Relaxed surfaces of CuSiInTe4 (I-4)

Miller indices refer to the conventional cell with roughly a = 5.9 Å, c = 11.8 Å. A slab's termination, or an adsorbate's site, needn't be the most stable one. Unless it was free, the lattice is the bulk crystal's, which may come from another functional.

A (001) slab (6 Cu, 6 In, 6 Si and 24 Te atoms), relaxed in r2SCAN+rVV10 with the first 20 atoms held:
42
Lattice="8.3715 0 0 0 8.3715 0 0 0 30.7809" pbc="T T F"
Te 2.054 0.259 11.64
Te 2.131 3.927 11.64
Te 6.24 4.445 11.64
Te 6.317 8.113 11.64
In 6.279 2.093 13.156
In 2.093 6.279 13.156
Te 0.259 2.131 14.672
Te 3.927 2.054 14.672
Te 8.113 6.24 14.672
Te 4.445 6.317 14.672
Cu 0 0 16.148
Si 4.186 0 16.148
Si 0 4.186 16.148
Cu 4.186 4.186 16.148
Te 6.24 0.259 17.625
Te 6.317 3.927 17.625
Te 2.054 4.445 17.625
Te 2.131 8.113 17.625
In 2.093 2.093 19.141
In 6.279 6.279 19.141
In 1.987 4.009 7.229
In 6.173 8.197 7.228
Te 8.234 2 8.644
Te 4.049 6.182 8.645
Te 4.15 2.143 8.651
Te 8.338 6.332 8.652
Si 4.207 4.167 10.146
Cu 8.358 4.157 10.111
Cu 4.172 8.34 10.111
Si 0.02 8.355 10.146
Te 4.516 2.076 20.467
Te 8.043 2.095 20.469
Te 3.925 6.14 20.742
Te 0.262 6.401 20.743
Cu 4.29 0.013 22.04
Cu 8.269 4.156 22.041
Si 8.272 0.185 22.126
Si 4.288 3.984 22.125
Te 2.119 0.677 23.456
Te 2.07 3.491 23.454
Te 6.299 0.112 23.645
Te 6.261 4.059 23.645

A (001) slab (6 Cu, 6 In, 6 Si and 24 Te atoms), relaxed in r2SCAN+rVV10 with the first 20 atoms held:
42
Lattice="8.3715 0 0 0 8.3715 0 0 0 30.7809" pbc="T T F"
Te 2.054 0.259 11.64
Te 2.131 3.927 11.64
Te 6.24 4.445 11.64
Te 6.317 8.113 11.64
In 6.279 2.093 13.156
In 2.093 6.279 13.156
Te 0.259 2.131 14.672
Te 3.927 2.054 14.672
Te 8.113 6.24 14.672
Te 4.445 6.317 14.672
Cu 0 0 16.148
Si 4.186 0 16.148
Si 0 4.186 16.148
Cu 4.186 4.186 16.148
Te 6.24 0.259 17.625
Te 6.317 3.927 17.625
Te 2.054 4.445 17.625
Te 2.131 8.113 17.625
In 2.093 2.093 19.141
In 6.279 6.279 19.141
In 1.979 3.941 7.244
In 6.165 8.124 7.244
Te 8.207 2.007 8.65
Te 4.162 2.134 8.653
Te 4.021 6.192 8.651
Te 8.349 6.319 8.655
Si 4.209 4.165 10.134
Cu 8.351 4.153 10.126
Cu 4.166 8.34 10.126
Si 0.023 8.352 10.134
Te 4.518 2.071 20.465
Te 8.04 2.111 20.465
Te 3.956 6.166 20.822
Te 0.23 6.387 20.822
Cu 4.303 0.053 22.094
Si 8.28 0.222 22.14
Si 4.278 3.959 22.14
Cu 8.254 4.129 22.093
Te 2.126 0.688 23.483
Te 2.061 3.499 23.484
Te 6.315 0.308 23.683
Te 6.243 3.871 23.682
